Relaxed point defects in Ti3CN2 (Immm)

Each is one defect in a periodic cell, named by the atoms that it adds and removes. Nearby atoms may have rearranged, and its site needn't be the most stable one. Unless it was free, the lattice is the bulk crystal's, which may come from another functional.

One Ti vacancy (C16N32Ti47), relaxed in r2SCAN:
95
Lattice="-6.0283 8.512 0 -6.0283 -8.512 0 6.0283 0 9.0577" pbc="T T T"
C -6.028 -6.338 0
Ti -3.014 -4.256 0
Ti -6.028 -4.215 0
C -9.053 -2.121 0
C -6.028 -2.121 0
C -3.003 -2.121 0
Ti -9.141 0 0
Ti -6.028 0 0
Ti -2.915 0 0
C -9.053 2.121 0
C -6.028 2.121 0
C -3.003 2.121 0
Ti -6.028 4.215 0
Ti -3.014 4.256 0
C -6.028 6.338 0
Ti -4.555 -6.425 1.461
N -7.537 -4.251 1.499
N -4.52 -4.251 1.499
Ti -7.546 -2.102 1.489
Ti -4.511 -2.102 1.489
Ti -1.473 -2.087 1.461
N -7.532 0 1.506
N -4.525 0 1.506
Ti -7.546 2.102 1.489
Ti -4.511 2.102 1.489
Ti -1.473 2.087 1.461
N -7.537 4.251 1.499
N -4.52 4.251 1.499
Ti -4.555 6.425 1.461
N -10.48 0 1.56
N -1.577 0 1.56
N -3.012 -6.381 3.028
Ti -6.028 -4.253 3.034
Ti -3.014 -4.256 3.04
N -6.028 -2.125 3.034
N -3.016 -2.131 3.028
N 0 -2.127 3.009
Ti 0 0 2.961
N -6.028 2.125 3.034
N -3.016 2.131 3.028
N 0 2.127 3.009
Ti -6.028 4.253 3.034
Ti -3.014 4.256 3.04
N -3.012 6.381 3.028
Ti -9.026 0 3.056
Ti -6.028 0 3.074
Ti -3.031 0 3.056
Ti -4.523 -6.387 4.509
Ti -1.506 -6.387 4.549
C -4.521 -4.256 4.529
C -1.507 -4.256 4.529
Ti -4.523 -2.125 4.549
Ti -1.506 -2.125 4.509
C -7.528 0 4.545
C -4.529 0 4.545
C -1.499 0 4.512
C 1.499 0 4.512
Ti -4.523 2.125 4.549
Ti -1.506 2.125 4.509
C -4.521 4.256 4.529
C -1.507 4.256 4.529
Ti -4.523 6.387 4.509
Ti -1.506 6.387 4.549
N -3.016 -6.381 6.029
Ti -3.014 -4.256 6.018
Ti 0 -4.253 6.023
N -6.028 -2.127 6.049
N -3.012 -2.131 6.029
N 0 -2.125 6.023
Ti -2.997 0 6.002
Ti 0 0 5.984
Ti 2.997 0 6.002
N -6.028 2.127 6.049
N -3.012 2.131 6.029
N 0 2.125 6.023
Ti -3.014 4.256 6.018
Ti 0 4.253 6.023
N -3.016 6.381 6.029
Ti -6.028 0 6.096
N -4.451 0 7.497
N 4.451 0 7.497
Ti -1.473 -6.425 7.596
N -1.509 -4.251 7.559
N 1.509 -4.251 7.559
Ti -4.555 -2.087 7.596
Ti -1.518 -2.102 7.569
Ti 1.518 -2.102 7.569
N -1.503 0 7.551
N 1.503 0 7.551
Ti -4.555 2.087 7.596
Ti -1.518 2.102 7.569
Ti 1.518 2.102 7.569
N -1.509 4.251 7.559
N 1.509 4.251 7.559
Ti -1.473 6.425 7.596

One N vacancy (C16N31Ti48), relaxed in r2SCAN:
95
Lattice="-6.0283 8.512 0 -6.0283 -8.512 0 6.0283 0 9.0577" pbc="T T T"
C -6.022 -6.392 0.008
C -9.049 -2.12 0.008
C -6.026 -2.128 0.001
C -3.016 -2.128 0.001
Ti -6.021 0 0.011
Ti -3.021 0 0.011
C -9.049 2.12 0.008
C -6.026 2.128 0.001
C -3.016 2.128 0.001
C -6.022 6.392 0.008
Ti -4.521 -6.273 1.508
N -7.535 -4.256 1.503
N -4.521 -4.257 1.504
Ti -4.521 -2.163 1.486
Ti -7.556 -2.107 1.485
Ti -1.486 -2.107 1.485
N -7.539 0 1.504
N -4.521 0 1.504
N -1.504 0 1.504
Ti -7.556 2.107 1.485
Ti -1.486 2.107 1.485
Ti -4.521 2.163 1.486
N -7.535 4.256 1.503
N -4.521 4.257 1.504
Ti -4.521 6.273 1.508
N -3.015 -6.387 3.023
N -6.027 -2.128 3.026
N -3.016 -2.128 3.026
N 0.001 -2.125 3.023
Ti -6.017 0 3.036
Ti -3.025 0 3.036
N -6.027 2.128 3.026
N -3.016 2.128 3.026
N 0.001 2.125 3.023
N -3.015 6.387 3.023
Ti -6.034 -4.251 3.05
Ti -3.009 -4.251 3.05
Ti -8.981 0 3.077
Ti -0.061 0 3.077
Ti -6.034 4.251 3.05
Ti -3.009 4.251 3.05
Ti -1.515 -6.376 4.523
C -4.521 -4.256 4.53
C -1.507 -4.256 4.533
Ti -4.521 -2.117 4.535
Ti -1.499 -2.136 4.523
Ti 1.507 -2.104 4.506
C -7.54 0 4.523
C -4.521 0 4.526
C -1.503 0 4.523
C 1.507 0 4.515
Ti -4.521 2.117 4.535
Ti -1.499 2.136 4.523
Ti 1.507 2.104 4.506
C -4.521 4.256 4.53
C -1.507 4.256 4.533
Ti -1.515 6.376 4.523
N -3.015 -6.38 6.035
Ti -3.018 -4.255 6.013
Ti 0.004 -4.257 6.013
N -6.026 -2.132 6.03
N -3.016 -2.132 6.03
N 0.001 -2.132 6.035
Ti -6.03 0 6.003
Ti -3.012 0 6.003
Ti 0.004 0 6.027
Ti 3.01 0 6.027
N -6.026 2.132 6.03
N -3.016 2.132 6.03
N 0.001 2.132 6.035
Ti -3.018 4.255 6.013
Ti 0.004 4.257 6.013
N -3.015 6.38 6.035
Ti -1.503 -6.367 7.578
N -1.507 -4.256 7.553
N 1.507 -4.257 7.554
Ti -4.521 -2.109 7.598
Ti -1.511 -2.145 7.578
Ti 1.507 -2.121 7.569
N -4.521 0 7.557
N -1.51 0 7.555
N 1.507 0 7.555
N 4.524 0 7.555
Ti -4.521 2.109 7.598
Ti -1.511 2.145 7.578
Ti 1.507 2.121 7.569
N -1.507 4.256 7.553
N 1.507 4.257 7.554
Ti -1.503 6.367 7.578
Ti -3.006 -4.251 9.049
Ti -0.008 -4.261 9.049
Ti -2.948 0 8.982
Ti 5.962 0 8.982
Ti -3.006 4.251 9.049
Ti -0.008 4.261 9.049
